Relaxed structures: P63/mmc AuSn(10-10) on P-6m2 WC(10-11)

4 cells of AuSn(10-10) on 9 of WC(10-11), with [1-210] along [1-210]; the film is strained by +1.8% and +0.5% in the plane and −1.5% along its normal. The learned potential PET-MAD placed the film on the substrate, for up to three pairs of terminations. DFT then relaxed up to 6 Å on each side of the interface, with the rest of the substrate held and the rest of the film rigid, and the same atoms of each slab alone.

The interface (32 Au, 63 C, 32 Sn and 63 W atoms), relaxed in r2SCAN+rVV10:
190
Lattice="8.7147 0 0 4.3574 11.366 0 0 0 40.32" pbc="T T F"
C 2.902 2.945 6.906
C 5.807 2.945 6.906
C 8.712 2.945 6.906
C 4.355 6.734 6.906
C 7.26 6.734 6.906
C 10.165 6.734 6.906
C 5.807 10.522 6.906
C 8.712 10.522 6.906
C 11.617 10.522 6.906
W 1.454 1.397 7.192
W 4.359 1.397 7.192
W 7.264 1.397 7.192
W 2.907 5.185 7.192
W 5.812 5.185 7.192
W 8.717 5.185 7.192
W 4.359 8.974 7.192
W 7.264 8.974 7.192
W 10.169 8.974 7.192
C 2.904 0.858 8.748
C 5.809 0.858 8.748
C 8.714 0.858 8.748
C 4.357 4.646 8.748
C 7.262 4.646 8.748
C 10.167 4.646 8.748
C 5.809 8.435 8.748
C 8.714 8.435 8.748
C 11.619 8.435 8.748
W 2.904 3.023 9.04
W 5.809 3.023 9.04
W 8.714 3.023 9.04
W 4.357 6.812 9.04
W 7.261 6.812 9.04
W 10.166 6.812 9.04
W 5.809 10.601 9.04
W 8.714 10.601 9.04
W 11.619 10.601 9.04
C 1.451 2.513 10.643
C 4.356 2.513 10.643
C 7.261 2.513 10.643
C 2.903 6.301 10.643
C 5.808 6.301 10.643
C 8.713 6.301 10.643
C 4.356 10.09 10.643
C 7.261 10.09 10.643
C 10.166 10.09 10.643
W 2.905 0.902 10.948
W 5.81 0.902 10.948
W 8.715 0.902 10.948
W 4.357 4.69 10.948
W 7.262 4.69 10.948
W 10.167 4.69 10.948
W 5.81 8.479 10.948
W 8.715 8.479 10.948
W 11.62 8.479 10.948
C 1.452 0.393 12.527
C 4.357 0.393 12.527
C 7.262 0.393 12.527
C 2.905 4.182 12.527
C 5.81 4.182 12.527
C 8.715 4.182 12.527
C 4.357 7.971 12.527
C 7.262 7.971 12.527
C 10.167 7.971 12.527
W 1.452 2.566 12.84
W 4.357 2.566 12.84
W 7.262 2.566 12.84
W 2.905 6.355 12.84
W 5.81 6.355 12.84
W 8.715 6.355 12.84
W 4.357 10.143 12.84
W 7.262 10.143 12.84
W 10.167 10.143 12.84
C 2.902 2.059 14.428
C 5.81 2.057 14.418
C 8.716 2.059 14.427
C 4.357 5.841 14.402
C 7.262 5.841 14.402
C 10.168 5.845 14.403
C 5.81 9.643 14.41
C 8.714 9.644 14.407
C 11.621 9.644 14.406
W 4.352 0.45 14.725
W 7.266 0.45 14.724
W 1.452 0.454 14.728
W 2.903 4.231 14.721
W 5.81 4.23 14.712
W 8.716 4.231 14.721
W 4.359 8.023 14.705
W 7.26 8.024 14.705
W 10.167 8.029 14.701
C 1.452 3.74 16.335
C 4.351 3.732 16.298
C 7.267 3.732 16.299
C 2.909 7.524 16.27
C 5.809 7.513 16.279
C 8.71 7.524 16.272
C 4.363 11.323 16.321
C 7.257 11.326 16.32
C 10.168 11.315 16.321
W 5.811 2.106 16.623
W 4.349 5.898 16.585
W 7.269 5.897 16.587
W 10.166 5.921 16.584
W 5.81 9.676 16.601
W 8.709 9.679 16.588
W 11.627 9.678 16.585
W 2.908 2.117 16.652
W 8.714 2.117 16.652
C 10.168 9.156 18.036
C 2.894 5.433 18.121
C 5.809 5.356 18.094
C 8.723 5.435 18.124
C 4.381 9.161 18.09
C 7.24 9.159 18.092
C 1.453 1.604 18.189
C 4.389 1.617 18.181
C 7.236 1.618 18.171
W 4.384 3.837 18.426
W 7.231 3.833 18.433
W 5.808 7.495 18.441
W 2.911 7.583 18.43
W 8.71 7.583 18.43
W 10.165 3.912 18.462
W 7.295 11.327 18.459
W 10.17 11.303 18.462
W 13.041 11.33 18.46
Sn 5.812 9.607 20.28
Sn 5.784 2.275 20.375
Sn 1.456 1.907 20.462
Au 8.727 9.734 20.466
Au 11.615 9.728 20.474
Au 4.304 7.114 20.878
Au 7.302 7.121 20.882
Sn 10.16 7.259 20.896
Au 3.499 3.838 21.091
Au 8.098 3.832 21.088
Au 3.64 0.743 21.603
Au 7.965 0.751 21.583
Sn 5.803 5.119 22.273
Sn 10.157 4.928 22.558
Sn 10.163 10.76 22.704
Sn 5.801 10.818 22.819
Sn 3.706 7.884 23.641
Sn 7.925 7.865 23.641
Sn 3.628 2.396 23.784
Sn 7.984 2.375 23.783
Au 5.817 3.731 24.859
Au 10.177 6.506 24.894
Au 5.81 6.462 25.012
Au 5.832 9.269 25.038
Au 10.176 9.279 24.989
Au 1.444 0.891 25.105
Au 5.803 0.889 25.105
Au 1.444 3.691 25.099
Sn 3.634 5.097 26.22
Sn 7.991 5.097 26.22
Sn 7.991 10.78 26.22
Sn 12.349 10.78 26.22
Sn 1.455 2.256 27.495
Sn 5.813 2.256 27.495
Sn 5.813 7.939 27.495
Sn 10.17 7.939 27.495
Au 3.634 0.835 28.706
Au 7.991 0.835 28.706
Au 3.634 3.677 28.706
Au 7.991 3.677 28.706
Au 3.634 6.518 28.706
Au 7.991 6.518 28.706
Au 3.634 9.36 28.706
Au 7.991 9.36 28.706
Sn 5.813 5.098 29.82
Sn 10.171 5.098 29.82
Sn 5.813 10.781 29.82
Sn 10.171 10.781 29.82
Sn 3.659 2.256 31.235
Sn 8.016 2.256 31.235
Sn 3.659 7.939 31.235
Sn 8.016 7.939 31.235
Au 1.481 0.843 32.299
Au 5.839 0.843 32.299
Au 1.481 3.666 32.295
Au 5.838 3.666 32.295
Au 5.839 6.526 32.299
Au 10.196 6.526 32.299
Au 5.838 9.349 32.295
Au 10.195 9.349 32.295
Sn 3.66 5.097 33.406
Sn 8.018 5.097 33.406
Sn 8.018 10.78 33.406
Sn 12.375 10.78 33.406

The strained slab of P63/mmc AuSn(10-10) alone (32 Au and 32 Sn atoms), relaxed in r2SCAN+rVV10:
64
Lattice="8.7147 0 0 4.3574 11.366 0 0 0 26.88" pbc="T T F"
Sn 1.462 2.248 6.863
Sn 5.819 2.248 6.863
Sn 5.819 7.931 6.863
Sn 10.177 7.931 6.863
Au 3.631 0.825 8.015
Au 7.988 0.825 8.015
Au 3.649 3.672 8.014
Au 8.007 3.672 8.014
Au 3.631 6.508 8.015
Au 7.988 6.508 8.015
Au 3.649 9.355 8.014
Au 8.007 9.355 8.014
Sn 5.818 5.09 9.039
Sn 10.176 5.09 9.039
Sn 5.818 10.773 9.039
Sn 10.176 10.773 9.039
Sn 3.632 2.25 10.48
Sn 7.99 2.25 10.48
Sn 3.632 7.933 10.48
Sn 7.99 7.933 10.48
Au 1.443 0.812 11.603
Au 5.8 0.812 11.603
Au 1.464 3.686 11.603
Au 5.822 3.686 11.603
Au 5.8 6.495 11.603
Au 10.158 6.495 11.603
Au 5.822 9.369 11.603
Au 10.179 9.369 11.603
Sn 3.632 5.091 12.792
Sn 7.989 5.091 12.792
Sn 7.989 10.774 12.792
Sn 12.347 10.774 12.792
Sn 1.454 2.25 14.068
Sn 5.811 2.25 14.068
Sn 5.811 7.933 14.068
Sn 10.168 7.933 14.068
Au 3.632 0.829 15.278
Au 7.989 0.829 15.278
Au 3.632 3.671 15.278
Au 7.989 3.671 15.278
Au 3.632 6.512 15.278
Au 7.989 6.512 15.278
Au 3.632 9.354 15.278
Au 7.989 9.354 15.278
Sn 5.811 5.092 16.392
Sn 10.169 5.092 16.392
Sn 5.811 10.775 16.392
Sn 10.169 10.775 16.392
Sn 3.657 2.25 17.807
Sn 8.014 2.25 17.807
Sn 3.657 7.933 17.807
Sn 8.014 7.933 17.807
Au 1.479 0.837 18.872
Au 5.837 0.837 18.872
Au 1.479 3.66 18.867
Au 5.836 3.66 18.867
Au 5.837 6.52 18.872
Au 10.194 6.52 18.872
Au 5.836 9.343 18.867
Au 10.193 9.343 18.867
Sn 3.659 5.09 19.978
Sn 8.016 5.09 19.978
Sn 8.016 10.774 19.978
Sn 12.373 10.774 19.978
